Relaxed surfaces of Ti2Ni3Sb3 (Imm2)

Miller indices refer to the conventional cell with roughly a = 4.1 Å, b = 12.4 Å, c = 5.8 Å. A slab's termination, or an adsorbate's site, needn't be the most stable one. Unless it was free, the lattice is the bulk crystal's, which may come from another functional.

A (100) slab (15 Ni, 15 Sb and 10 Ti atoms), relaxed in r2SCAN:
40
Lattice="5.8627 0 0 0 12.5773 0 0 0 22.8178" pbc="T T F"
Sb 5.726 1.981 7.151
Sb 5.726 10.596 7.151
Ni 1.352 4.032 7.43
Sb 0.341 6.289 7.368
Ni 1.352 8.545 7.43
Ti 2.811 2.029 7.496
Ti 2.811 10.548 7.496
Ni 1.443 0 7.66
Ti 0.018 4.137 9.341
Ni 4.616 6.289 9.271
Ti 0.018 8.44 9.341
Sb 3.128 0 9.438
Ni 4.316 2.206 9.36
Sb 2.966 4.381 9.372
Sb 2.966 8.196 9.372
Ni 4.316 10.371 9.36
Ni 1.624 0 11.409
Sb 0.013 1.972 11.409
Ti 2.92 2.167 11.409
Ni 1.428 4.114 11.409
Sb 0.08 6.289 11.409
Ni 1.428 8.463 11.409
Ti 2.92 10.41 11.409
Sb 0.013 10.605 11.409
Sb 3.128 0 13.38
Sb 2.966 4.381 13.445
Sb 2.966 8.196 13.445
Ni 4.316 2.206 13.458
Ti 0.018 4.137 13.477
Ni 4.616 6.289 13.547
Ti 0.018 8.44 13.477
Ni 4.316 10.371 13.458
Ni 1.443 0 15.158
Ti 2.811 2.029 15.322
Ti 2.811 10.548 15.322
Ni 1.352 4.032 15.388
Ni 1.352 8.545 15.388
Sb 0.341 6.289 15.45
Sb 5.726 1.981 15.667
Sb 5.726 10.596 15.667

A (100) slab with H added as an adsorbate (1 H, 30 Ni, 30 Sb and 20 Ti atoms), relaxed in r2SCAN with the first 48 atoms held:
81
Lattice="11.7253 0 0 0 12.5773 0 0 0 22.8178" pbc="T T F"
Sb 5.726 1.981 5.901
Sb 11.589 1.981 5.901
Sb 5.726 10.596 5.901
Sb 11.589 10.596 5.901
Sb 0.341 6.289 6.118
Sb 6.203 6.289 6.118
Ti 2.811 2.029 6.246
Ti 8.674 2.029 6.246
Ni 1.352 4.032 6.18
Ni 7.214 4.032 6.18
Ni 1.352 8.545 6.18
Ni 7.214 8.545 6.18
Ti 2.811 10.548 6.246
Ti 8.674 10.548 6.246
Ni 1.443 0 6.41
Ni 7.305 0 6.41
Ni 4.616 6.289 8.021
Ni 10.479 6.289 8.021
Ni 4.316 2.206 8.11
Ni 10.178 2.206 8.11
Ti 0.018 4.137 8.091
Ti 5.881 4.137 8.091
Sb 2.966 4.381 8.122
Sb 8.829 4.381 8.122
Sb 2.966 8.196 8.122
Sb 8.829 8.196 8.122
Ti 0.018 8.44 8.091
Ti 5.881 8.44 8.091
Ni 4.316 10.371 8.11
Ni 10.178 10.371 8.11
Sb 3.128 0 8.188
Sb 8.991 0 8.188
Ni 1.624 0 10.159
Ni 7.486 0 10.159
Sb 0.013 1.972 10.159
Sb 5.876 1.972 10.159
Ti 2.92 2.167 10.159
Ti 8.782 2.167 10.159
Ni 1.428 4.114 10.159
Ni 7.291 4.114 10.159
Sb 0.08 6.289 10.159
Sb 5.943 6.289 10.159
Ni 1.428 8.463 10.159
Ni 7.291 8.463 10.159
Ti 2.92 10.41 10.159
Ti 8.782 10.41 10.159
Sb 0.013 10.605 10.159
Sb 5.876 10.605 10.159
Sb 9.001 12.574 12.124
Sb 3.116 0.019 12.153
Ni 4.329 2.216 12.21
Ni 10.17 2.207 12.186
Ti 0.016 4.136 12.235
Ti 5.889 4.138 12.228
Sb 2.965 4.378 12.185
Sb 8.837 4.388 12.184
Sb 2.974 8.202 12.194
Sb 8.833 8.195 12.193
Ti 0.027 8.43 12.236
Ti 5.885 8.449 12.227
Ni 4.315 10.382 12.205
Ni 10.182 10.369 12.206
Ni 4.616 6.289 12.295
Ni 10.485 6.293 12.308
Ni 1.433 12.566 13.931
Ni 7.319 12.569 13.9
Ti 8.694 2.033 14.061
Ni 7.231 4.042 14.13
Ni 1.357 8.534 14.125
Ni 7.212 8.545 14.134
Ti 8.679 10.548 14.071
Ti 2.821 10.559 14.078
Ti 2.846 2.077 14.15
Ni 1.436 4.01 14.187
Sb 0.391 6.252 14.183
Sb 6.206 6.288 14.189
Sb 5.762 1.984 14.41
Sb 11.585 1.998 14.357
Sb 5.729 10.601 14.413
Sb 11.588 10.58 14.421
H 2.559 3.543 15.28

A (100) slab with H added as an adsorbate (1 H, 30 Ni, 30 Sb and 20 Ti atoms), relaxed in r2SCAN with the first 48 atoms held:
81
Lattice="11.7253 0 0 0 12.5773 0 0 0 22.8178" pbc="T T F"
Sb 5.726 1.981 5.901
Sb 11.589 1.981 5.901
Sb 5.726 10.596 5.901
Sb 11.589 10.596 5.901
Sb 0.341 6.289 6.118
Sb 6.203 6.289 6.118
Ti 2.811 2.029 6.246
Ti 8.674 2.029 6.246
Ni 1.352 4.032 6.18
Ni 7.214 4.032 6.18
Ni 1.352 8.545 6.18
Ni 7.214 8.545 6.18
Ti 2.811 10.548 6.246
Ti 8.674 10.548 6.246
Ni 1.443 0 6.41
Ni 7.305 0 6.41
Ni 4.616 6.289 8.021
Ni 10.479 6.289 8.021
Ni 4.316 2.206 8.11
Ni 10.178 2.206 8.11
Ti 0.018 4.137 8.091
Ti 5.881 4.137 8.091
Sb 2.966 4.381 8.122
Sb 8.829 4.381 8.122
Sb 2.966 8.196 8.122
Sb 8.829 8.196 8.122
Ti 0.018 8.44 8.091
Ti 5.881 8.44 8.091
Ni 4.316 10.371 8.11
Ni 10.178 10.371 8.11
Sb 3.128 0 8.188
Sb 8.991 0 8.188
Ni 1.624 0 10.159
Ni 7.486 0 10.159
Sb 0.013 1.972 10.159
Sb 5.876 1.972 10.159
Ti 2.92 2.167 10.159
Ti 8.782 2.167 10.159
Ni 1.428 4.114 10.159
Ni 7.291 4.114 10.159
Sb 0.08 6.289 10.159
Sb 5.943 6.289 10.159
Ni 1.428 8.463 10.159
Ni 7.291 8.463 10.159
Ti 2.92 10.41 10.159
Ti 8.782 10.41 10.159
Sb 0.013 10.605 10.159
Sb 5.876 10.605 10.159
Sb 3.042 0 12.144
Sb 9.006 0 12.125
Ni 4.321 2.182 12.219
Ni 10.18 2.213 12.194
Ti 0.035 4.132 12.235
Ti 5.884 4.132 12.231
Sb 2.978 4.366 12.206
Sb 8.839 4.385 12.187
Sb 2.978 8.211 12.206
Sb 8.839 8.192 12.187
Ti 0.035 8.445 12.235
Ti 5.884 8.445 12.231
Ni 4.321 10.395 12.219
Ni 10.18 10.364 12.194
Ni 4.621 6.289 12.3
Ni 10.49 6.289 12.301
Ni 7.332 0 13.907
Ti 8.704 2.03 14.065
Ni 1.362 4.025 14.146
Ni 7.235 4.039 14.132
Ni 7.235 8.538 14.132
Ni 1.362 8.553 14.146
Ti 8.704 10.547 14.065
Ni 1.589 0 14.223
Ti 2.882 2.015 14.15
Sb 0.363 6.289 14.199
Sb 6.217 6.289 14.193
Ti 2.882 10.562 14.15
Sb 11.629 1.944 14.361
Sb 5.768 1.981 14.416
Sb 5.768 10.597 14.416
Sb 11.629 10.634 14.361
H 2.829 0 15.15

A (100) slab with N added as an adsorbate (1 N, 30 Ni, 30 Sb and 20 Ti atoms), relaxed in r2SCAN with the first 48 atoms held:
81
Lattice="11.7253 0 0 0 12.5773 0 0 0 22.8178" pbc="T T F"
Sb 5.726 1.981 5.901
Sb 11.589 1.981 5.901
Sb 5.726 10.596 5.901
Sb 11.589 10.596 5.901
Sb 0.341 6.289 6.118
Sb 6.203 6.289 6.118
Ti 2.811 2.029 6.246
Ti 8.674 2.029 6.246
Ni 1.352 4.032 6.18
Ni 7.214 4.032 6.18
Ni 1.352 8.545 6.18
Ni 7.214 8.545 6.18
Ti 2.811 10.548 6.246
Ti 8.674 10.548 6.246
Ni 1.443 0 6.41
Ni 7.305 0 6.41
Ni 4.616 6.289 8.021
Ni 10.479 6.289 8.021
Ni 4.316 2.206 8.11
Ni 10.178 2.206 8.11
Ti 0.018 4.137 8.091
Ti 5.881 4.137 8.091
Sb 2.966 4.381 8.122
Sb 8.829 4.381 8.122
Sb 2.966 8.196 8.122
Sb 8.829 8.196 8.122
Ti 0.018 8.44 8.091
Ti 5.881 8.44 8.091
Ni 4.316 10.371 8.11
Ni 10.178 10.371 8.11
Sb 3.128 0 8.188
Sb 8.991 0 8.188
Ni 1.624 0 10.159
Ni 7.486 0 10.159
Sb 0.013 1.972 10.159
Sb 5.876 1.972 10.159
Ti 2.92 2.167 10.159
Ti 8.782 2.167 10.159
Ni 1.428 4.114 10.159
Ni 7.291 4.114 10.159
Sb 0.08 6.289 10.159
Sb 5.943 6.289 10.159
Ni 1.428 8.463 10.159
Ni 7.291 8.463 10.159
Ti 2.92 10.41 10.159
Ti 8.782 10.41 10.159
Sb 0.013 10.605 10.159
Sb 5.876 10.605 10.159
Sb 3.171 0 12.04
Sb 8.981 0 12.114
Ni 4.358 2.187 12.214
Ni 10.219 2.173 12.213
Ti 0.047 4.147 12.238
Ti 5.87 4.139 12.222
Sb 2.969 4.319 12.247
Sb 8.85 4.368 12.187
Sb 8.85 8.209 12.187
Sb 2.969 8.258 12.247
Ti 0.047 8.43 12.238
Ti 5.87 8.438 12.222
Ni 4.358 10.39 12.214
Ni 10.219 10.404 12.213
Ni 4.597 6.289 12.306
Ni 10.499 6.289 12.324
Ni 0.627 0 12.823
Ni 7.31 0 13.896
Ti 8.654 2.007 14.078
Ni 1.3 3.991 14.147
Ni 7.239 4.035 14.121
Ni 7.239 8.542 14.121
Ni 1.3 8.586 14.147
Ti 8.654 10.57 14.078
Sb 6.221 6.289 14.181
Ti 2.817 1.504 14.28
Sb 0.321 6.289 14.263
Ti 2.817 11.074 14.28
Sb 11.567 1.931 14.378
Sb 5.764 1.994 14.403
Sb 5.764 10.583 14.403
Sb 11.567 10.646 14.378
N 2.982 0 15.228

A (100) slab with N added as an adsorbate (1 N, 30 Ni, 30 Sb and 20 Ti atoms), relaxed in r2SCAN with the first 48 atoms held:
81
Lattice="11.7253 0 0 0 12.5773 0 0 0 22.8178" pbc="T T F"
Sb 5.726 1.981 5.901
Sb 11.589 1.981 5.901
Sb 5.726 10.596 5.901
Sb 11.589 10.596 5.901
Sb 0.341 6.289 6.118
Sb 6.203 6.289 6.118
Ti 2.811 2.029 6.246
Ti 8.674 2.029 6.246
Ni 1.352 4.032 6.18
Ni 7.214 4.032 6.18
Ni 1.352 8.545 6.18
Ni 7.214 8.545 6.18
Ti 2.811 10.548 6.246
Ti 8.674 10.548 6.246
Ni 1.443 0 6.41
Ni 7.305 0 6.41
Ni 4.616 6.289 8.021
Ni 10.479 6.289 8.021
Ni 4.316 2.206 8.11
Ni 10.178 2.206 8.11
Ti 0.018 4.137 8.091
Ti 5.881 4.137 8.091
Sb 2.966 4.381 8.122
Sb 8.829 4.381 8.122
Sb 2.966 8.196 8.122
Sb 8.829 8.196 8.122
Ti 0.018 8.44 8.091
Ti 5.881 8.44 8.091
Ni 4.316 10.371 8.11
Ni 10.178 10.371 8.11
Sb 3.128 0 8.188
Sb 8.991 0 8.188
Ni 1.624 0 10.159
Ni 7.486 0 10.159
Sb 0.013 1.972 10.159
Sb 5.876 1.972 10.159
Ti 2.92 2.167 10.159
Ti 8.782 2.167 10.159
Ni 1.428 4.114 10.159
Ni 7.291 4.114 10.159
Sb 0.08 6.289 10.159
Sb 5.943 6.289 10.159
Ni 1.428 8.463 10.159
Ni 7.291 8.463 10.159
Ti 2.92 10.41 10.159
Ti 8.782 10.41 10.159
Sb 0.013 10.605 10.159
Sb 5.876 10.605 10.159
Sb 3.086 0 12.081
Sb 9.023 0 12.113
Ni 10.19 2.221 12.182
Ti 0.052 4.147 12.239
Ti 5.883 4.133 12.232
Sb 2.983 4.343 12.234
Sb 8.845 4.394 12.173
Sb 2.983 8.235 12.234
Sb 8.845 8.184 12.173
Ti 0.053 8.431 12.239
Ti 5.884 8.444 12.232
Ni 10.19 10.357 12.182
Ni 4.33 2.16 12.253
Ni 4.619 6.289 12.301
Ni 10.5 6.289 12.321
Ni 4.331 10.418 12.253
Ni 7.375 0 13.909
Ni 1.3 0.001 13.962
Ti 8.717 2.042 14.055
Ni 7.25 4.049 14.124
Ni 7.251 8.529 14.124
Ti 8.718 10.536 14.055
Ni 1.365 4.035 14.159
Sb 0.355 6.289 14.229
Sb 6.219 6.289 14.19
Ni 1.365 8.542 14.16
Ti 3.014 1.822 14.297
Ti 3.015 10.756 14.298
Sb 5.837 1.974 14.432
Sb 11.587 2.035 14.372
Sb 11.587 10.543 14.373
Sb 5.838 10.603 14.432
N 2.916 0 14.835

A (100) slab (30 Ni, 30 Sb and 20 Ti atoms), relaxed in r2SCAN with the first 48 atoms held:
80
Lattice="11.7253 0 0 0 12.5773 0 0 0 22.8178" pbc="T T F"
Sb 5.726 1.981 5.901
Sb 11.589 1.981 5.901
Sb 5.726 10.596 5.901
Sb 11.589 10.596 5.901
Sb 0.341 6.289 6.118
Sb 6.203 6.289 6.118
Ti 2.811 2.029 6.246
Ti 8.674 2.029 6.246
Ni 1.352 4.032 6.18
Ni 7.214 4.032 6.18
Ni 1.352 8.545 6.18
Ni 7.214 8.545 6.18
Ti 2.811 10.548 6.246
Ti 8.674 10.548 6.246
Ni 1.443 0 6.41
Ni 7.305 0 6.41
Ni 4.616 6.289 8.021
Ni 10.479 6.289 8.021
Ni 4.316 2.206 8.11
Ni 10.178 2.206 8.11
Ti 0.018 4.137 8.091
Ti 5.881 4.137 8.091
Sb 2.966 4.381 8.122
Sb 8.829 4.381 8.122
Sb 2.966 8.196 8.122
Sb 8.829 8.196 8.122
Ti 0.018 8.44 8.091
Ti 5.881 8.44 8.091
Ni 4.316 10.371 8.11
Ni 10.178 10.371 8.11
Sb 3.128 0 8.188
Sb 8.991 0 8.188
Ni 1.624 0 10.159
Ni 7.486 0 10.159
Sb 0.013 1.972 10.159
Sb 5.876 1.972 10.159
Ti 2.92 2.167 10.159
Ti 8.782 2.167 10.159
Ni 1.428 4.114 10.159
Ni 7.291 4.114 10.159
Sb 0.08 6.289 10.159
Sb 5.943 6.289 10.159
Ni 1.428 8.463 10.159
Ni 7.291 8.463 10.159
Ti 2.92 10.41 10.159
Ti 8.782 10.41 10.159
Sb 0.013 10.605 10.159
Sb 5.876 10.605 10.159
Sb 3.129 0 12.128
Sb 8.99 0 12.13
Ni 4.316 2.207 12.207
Ni 10.18 2.207 12.208
Ti 0.02 4.137 12.227
Ti 5.883 4.138 12.226
Sb 2.967 4.382 12.195
Sb 8.83 4.382 12.195
Sb 2.967 8.195 12.195
Sb 8.83 8.196 12.195
Ti 0.02 8.44 12.227
Ti 5.883 8.439 12.226
Ni 4.316 10.37 12.207
Ni 10.18 10.371 12.208
Ni 4.617 6.289 12.298
Ni 10.48 6.289 12.298
Ni 1.443 0 13.908
Ni 7.304 0 13.909
Ti 2.809 2.031 14.071
Ti 8.672 2.03 14.07
Ni 1.351 4.034 14.139
Ni 7.214 4.035 14.138
Ni 1.351 8.543 14.139
Ni 7.214 8.543 14.138
Ti 2.809 10.546 14.071
Ti 8.672 10.547 14.07
Sb 0.342 6.289 14.199
Sb 6.204 6.289 14.2
Sb 5.726 1.983 14.416
Sb 11.588 1.982 14.417
Sb 5.726 10.595 14.416
Sb 11.588 10.595 14.417
